Relaxed structures: I-43m Li3NbO4(100) on Fd-3m Si(100)

1 cell of Li3NbO4(100) on 5 of Si(100), with [001] along [01-3]; the film is strained by +2.7% and +2.7% in the plane and −2.2% along its normal. The learned potential PET-MAD placed the film on the substrate, for up to three pairs of terminations. DFT then relaxed up to 6 Å on each side of the interface, with the rest of the substrate held and the rest of the film rigid, and the same atoms of each slab alone.

The interface (10 H, 60 Li, 20 Nb, 80 O and 85 Si atoms), relaxed in r2SCAN+rVV10:
255
Lattice="3.8403 7.6806 0 -7.6806 3.8403 0 0 0 57.6" pbc="T T F"
H -1.917 1.659 6.815
H -5.758 5.5 6.815
H -1.917 5.5 6.815
H 1.923 5.5 6.815
H -1.917 9.34 6.815
H -5.766 3.691 7.965
H -1.926 3.691 7.965
H -5.766 7.531 7.965
H -1.926 7.531 7.965
H 1.915 7.531 7.965
Si -1.92 2.223 8.188
Si -5.761 6.063 8.188
Si -1.92 6.063 8.188
Si 1.92 6.063 8.188
Si -1.92 9.904 8.188
Si -0.001 1.895 9.479
Si -3.842 5.736 9.479
Si -0.001 5.736 9.479
Si -3.842 9.576 9.479
Si -0.001 9.576 9.479
Si -3.84 3.818 10.836
Si 0 3.818 10.836
Si -3.84 7.658 10.836
Si 0 7.658 10.836
Si -3.84 11.498 10.836
Si -5.761 3.842 12.192
Si -1.921 3.842 12.192
Si 1.92 3.842 12.192
Si -1.921 7.683 12.192
Si 1.92 7.683 12.192
Si -1.92 1.92 13.547
Si -5.76 5.76 13.547
Si -1.92 5.76 13.547
Si 1.92 5.76 13.547
Si -1.92 9.601 13.547
Si -3.84 1.92 14.904
Si 0 1.92 14.904
Si -3.84 5.76 14.904
Si 0 5.76 14.904
Si -3.84 9.601 14.904
Si 0 0 16.262
Si -3.84 3.84 16.262
Si 0 3.84 16.262
Si -3.84 7.681 16.262
Si 0 7.681 16.262
Si -5.76 3.84 17.62
Si -1.92 3.84 17.62
Si 1.92 3.84 17.62
Si -1.92 7.681 17.62
Si 1.92 7.681 17.62
Si -1.92 1.92 18.978
Si -5.76 5.76 18.978
Si -1.92 5.76 18.978
Si 1.92 5.76 18.978
Si -1.92 9.601 18.978
Si -3.84 1.92 20.335
Si 0 1.92 20.335
Si -3.84 5.76 20.335
Si 0 5.76 20.335
Si -3.84 9.601 20.335
Si 0 0 21.693
Si -3.84 3.84 21.693
Si 0 3.84 21.693
Si -3.84 7.681 21.693
Si 0 7.681 21.693
Si -5.76 3.84 23.051
Si -1.92 3.84 23.051
Si 1.92 3.84 23.051
Si -1.92 7.681 23.051
Si 1.92 7.681 23.051
Si -1.92 1.92 24.409
Si -5.76 5.76 24.409
Si -1.92 5.76 24.409
Si 1.92 5.76 24.409
Si -1.92 9.601 24.409
Si -3.84 5.781 25.744
Si -0.004 9.563 25.739
Si 0 1.916 25.814
Si 0.012 5.706 25.788
Si -3.847 9.711 25.76
Si -3.865 3.816 27.032
Si -3.828 7.77 27.009
Si 0.001 7.635 27.105
Si -0.003 3.814 27.231
Si -0.001 0.05 27.257
Si -1.963 7.615 28.379
Si -5.674 3.868 28.534
Si -2.026 3.851 28.475
Si -5.616 7.636 28.486
Si 1.868 7.662 28.618
Si -1.351 9.504 29.634
Si 1.331 5.635 29.675
Si -2.495 5.776 29.712
Si -2.784 1.988 29.76
Si -4.953 5.758 29.796
O -1.646 9.454 31.309
O -2.76 2.281 31.456
Li 0.602 7.23 31.708
Li -1.122 4.08 31.771
Li -3.564 9.499 32.177
Li -0.338 0.967 32.319
Li -2.528 6.51 32.263
O 0.49 2.925 32.36
Nb -4.419 3.156 32.393
Li 1.373 4.947 32.406
O -4.413 7.688 32.409
O -6.12 4.076 32.472
O -3.576 4.831 32.534
O -0.483 5.862 32.542
Nb -5.447 6.139 32.488
O 2.389 6.833 32.458
O -4.306 2.617 34.131
Nb 2.535 6.887 34.325
O -0.625 0.974 34.441
O -5.309 5.849 34.391
Nb -0.722 5.778 34.377
Li 0.286 2.858 34.464
O -1.428 4.052 34.543
O 1.353 5.062 34.522
O -2.308 6.814 34.471
Li -4.196 7.726 34.459
O -3.528 9.753 34.455
Li -2.326 2.163 34.556
Li -6.31 4.065 34.559
Li -3.449 5.025 34.582
O 0.524 7.599 34.572
Li -1.7 8.776 34.597
Li -5.304 5.811 36.367
O 2.232 6.761 36.445
Li -0.476 1.242 36.486
O -2.471 1.895 36.507
Li -4.375 2.997 36.471
O 0.484 3.113 36.501
Li -1.516 3.759 36.509
O -0.337 5.917 36.461
Li -2.593 6.979 36.498
O -4.453 7.872 36.501
O -1.359 8.665 36.514
Li -3.323 9.632 36.487
O -6.238 3.936 36.573
Nb 1.474 4.713 36.618
O -3.435 4.865 36.582
Nb 0.393 7.957 36.615
Nb -6.459 3.878 38.438
Nb -3.203 4.963 38.438
O 1.397 4.924 38.474
O 0.462 7.758 38.476
O -0.378 1.028 38.559
Li -2.252 1.969 38.572
Li 0.275 3.027 38.571
O -4.41 3.139 38.618
O -1.603 3.973 38.56
O -5.25 5.701 38.616
O -2.51 6.713 38.557
Li -4.233 7.916 38.572
Li -1.587 8.602 38.572
O -3.311 9.809 38.558
Li -0.455 5.881 38.669
Li 2.313 6.796 38.669
O -6.113 4.001 40.525
O -3.55 4.842 40.525
Li 1.388 4.953 40.475
Li 0.473 7.722 40.476
Li -0.648 1.175 40.571
O -2.538 2.1 40.584
O 0.56 2.901 40.583
Li -1.331 3.823 40.571
Li -2.383 6.995 40.572
O -4.384 7.65 40.582
O -1.438 8.873 40.583
Li -3.441 9.524 40.572
Nb -4.288 2.792 40.704
O -0.487 5.872 40.667
Nb -5.371 6.047 40.706
O 2.348 6.808 40.667
Nb -0.698 5.798 42.525
Nb 2.557 6.883 42.525
O -0.59 0.953 42.645
O -4.363 3.004 42.562
O -1.391 4.048 42.646
O -5.298 5.838 42.563
O -2.299 6.788 42.647
O -3.523 9.734 42.648
Li -2.313 2.156 42.659
Li 0.333 2.841 42.66
O 1.35 5.059 42.705
O 0.51 7.621 42.703
Li -4.172 7.73 42.659
Li -1.645 8.787 42.659
Li -6.215 3.961 42.756
Li -3.447 4.876 42.756
Li -4.373 3.032 44.562
Li -5.287 5.802 44.564
O -0.353 5.921 44.612
O 2.211 6.762 44.613
Li -0.463 1.235 44.66
O -2.464 1.889 44.67
O 0.482 3.112 44.67
Li -1.521 3.764 44.659
Li -2.569 6.935 44.659
O -4.458 7.86 44.672
O -1.36 8.662 44.671
Li -3.251 9.584 44.658
O -6.247 3.951 44.755
Nb 1.473 4.712 44.791
O -3.413 4.888 44.755
Nb 0.389 7.967 44.793
Nb -6.459 3.878 46.613
O 1.397 4.924 46.649
Nb -3.203 4.963 46.613
O -0.379 1.029 46.728
Li -2.254 1.984 46.748
Li 0.271 3.009 46.746
O -1.604 3.97 46.728
O -2.516 6.716 46.727
O 0.462 7.758 46.651
Li -4.229 7.904 46.749
Li -1.593 8.61 46.747
O -3.305 9.805 46.727
O -4.409 3.153 46.788
O -5.252 5.688 46.788
Li -0.464 5.873 46.793
Li 2.323 6.801 46.794
Li 1.4 4.911 48.601
Li 0.454 7.76 48.6
O -6.114 3.993 48.709
O -3.551 4.849 48.709
Li -2.401 7.005 48.75
Li -0.649 1.189 48.752
O -2.532 2.097 48.757
O 0.552 2.903 48.755
Li -1.331 3.805 48.751
O -0.51 5.858 48.768
O 2.368 6.821 48.771
O -4.385 7.657 48.756
O -1.433 8.862 48.756
Li -3.423 9.511 48.753
Nb -4.288 2.788 48.896
Nb -5.374 6.051 48.897
Nb -0.588 5.833 50.605
Nb 2.441 6.845 50.607
O -4.36 2.996 50.731
O -5.307 5.841 50.731
Li -2.298 2.088 50.825
Li 0.329 2.922 50.825
Li -6.307 3.925 50.792
Li -3.356 4.911 50.793
Li -4.2 7.805 50.823
Li -1.581 8.701 50.827
O -0.674 0.904 50.862
O -1.315 4.091 50.858
O 1.329 5.125 50.898
O -2.215 6.79 50.858
O 0.517 7.553 50.901
O -3.617 9.728 50.86

The strained slab of I-43m Li3NbO4(100) alone (60 Li, 20 Nb and 80 O atoms), relaxed in r2SCAN+rVV10:
160
Lattice="3.8403 7.6806 0 -7.6806 3.8403 0 0 0 32" pbc="T T F"
O -5.929 4.144 6.618
Li -0.718 1.439 6.817
O -2.563 2.312 6.798
O 0.634 2.924 6.803
Li -1.615 4.079 6.84
O -3.522 4.946 6.833
Li -2.519 6.778 6.839
O -4.335 7.627 6.796
O -1.411 9.059 6.802
Li -3.386 9.432 6.817
Li 1.336 4.936 6.856
O -0.547 5.939 6.947
O 2.281 6.877 6.908
Li 0.355 7.869 6.857
Nb -4.32 3 7.054
Nb -5.329 6.024 7.054
Nb 2.546 6.968 8.724
Nb -0.708 5.884 8.799
O -0.598 1.043 8.87
Li -2.299 2.26 8.919
Li 0.331 2.952 8.897
O -4.377 3.078 8.891
O -1.403 4.134 8.938
O -5.325 5.928 8.891
O -2.314 6.867 8.939
Li -4.155 7.826 8.921
Li -1.641 8.856 8.898
O -3.525 9.821 8.872
O 1.342 5.14 8.953
O 0.488 7.709 8.953
Li -6.263 4.032 9.088
Li -3.423 4.979 9.072
Li -0.477 1.313 10.912
O -2.454 1.97 10.937
Li -4.37 3.101 10.882
O 0.488 3.21 10.939
Li -1.503 3.835 10.938
Li -5.304 5.914 10.882
O -0.339 6.009 10.892
O 2.203 6.853 10.859
Li -2.567 7.045 10.937
O -4.454 7.966 10.938
O -1.355 8.742 10.94
Li -3.271 9.68 10.913
O -6.253 4.038 11.025
O -3.427 4.974 11.032
Nb 1.474 4.815 11.058
Nb 0.397 8.048 11.059
Nb -6.458 3.968 12.881
O 1.398 5.014 12.917
Nb -3.202 5.053 12.881
O 0.463 7.848 12.919
O -0.378 1.118 13.002
Li -2.251 2.059 13.015
Li 0.275 3.117 13.015
O -1.602 4.063 13.003
O -2.509 6.803 13.001
Li -4.233 8.006 13.015
Li -1.586 8.692 13.016
O -3.311 9.899 13.001
O -4.41 3.229 13.061
O -5.249 5.791 13.059
Li -0.454 5.971 13.112
Li 2.314 6.886 13.112
Li 1.389 5.043 14.918
Li 0.474 7.812 14.92
Li -0.648 1.265 15.014
O -2.537 2.19 15.027
O 0.561 2.991 15.027
Li -1.331 3.913 15.014
O -6.112 4.091 14.968
O -3.549 4.932 14.969
Li -2.382 7.085 15.015
O -4.383 7.74 15.025
O -1.438 8.963 15.026
Li -3.441 9.614 15.015
Nb -4.287 2.881 15.147
O -0.486 5.962 15.111
Nb -5.37 6.137 15.149
O 2.348 6.898 15.111
O -4.362 3.094 17.005
O -5.297 5.928 17.007
Nb -0.698 5.888 16.969
Nb 2.558 6.973 16.969
O -0.589 1.043 17.088
Li -2.312 2.246 17.103
Li 0.334 2.932 17.103
O -1.39 4.138 17.089
O 1.351 5.149 17.149
O -2.298 6.878 17.09
O 0.511 7.711 17.147
Li -4.172 7.82 17.103
Li -1.645 8.877 17.102
O -3.522 9.824 17.091
Li -6.215 4.051 17.2
Li -3.446 4.966 17.2
Li -4.372 3.122 19.006
Li -5.286 5.892 19.008
Li -0.462 1.325 19.103
O -2.463 1.979 19.113
O 0.482 3.202 19.114
Li -1.52 3.854 19.103
O -0.352 6.011 19.056
O 2.212 6.852 19.056
Li -2.568 7.025 19.102
O -4.457 7.95 19.115
O -1.36 8.752 19.114
Li -3.251 9.674 19.102
O -6.246 4.042 19.199
Nb 1.473 4.802 19.235
O -3.412 4.978 19.198
Nb 0.39 8.057 19.237
Nb -6.458 3.968 21.056
O 1.398 5.014 21.093
Nb -3.202 5.053 21.056
O 0.463 7.848 21.094
O -0.378 1.119 21.171
Li -2.253 2.074 21.192
Li 0.271 3.099 21.189
O -4.409 3.243 21.232
O -1.603 4.061 21.172
O -5.251 5.778 21.231
Li -0.463 5.963 21.237
O -2.515 6.806 21.17
Li 2.324 6.891 21.238
Li -4.228 7.994 21.192
Li -1.592 8.7 21.191
O -3.304 9.895 21.171
Li 1.401 5.001 23.044
Li 0.454 7.85 23.043
Li -0.648 1.279 23.195
O -2.531 2.187 23.201
O 0.552 2.993 23.198
Li -1.331 3.895 23.194
O -6.113 4.083 23.152
O -3.55 4.939 23.153
O -0.51 5.948 23.212
O 2.368 6.911 23.214
Li -2.4 7.095 23.193
O -4.384 7.747 23.199
O -1.433 8.952 23.2
Li -3.422 9.601 23.196
Nb -4.287 2.879 23.339
Nb -5.373 6.141 23.34
Nb -0.588 5.923 25.048
Nb 2.442 6.935 25.05
O -4.359 3.086 25.175
Li -6.306 4.015 25.236
Li -3.355 5.001 25.236
O -5.306 5.931 25.175
O -0.673 0.994 25.306
Li -2.297 2.178 25.268
Li 0.33 3.012 25.268
O -1.315 4.181 25.302
O 1.33 5.215 25.342
O -2.214 6.88 25.302
O 0.518 7.643 25.344
Li -4.199 7.895 25.267
Li -1.581 8.791 25.27
O -3.616 9.818 25.303
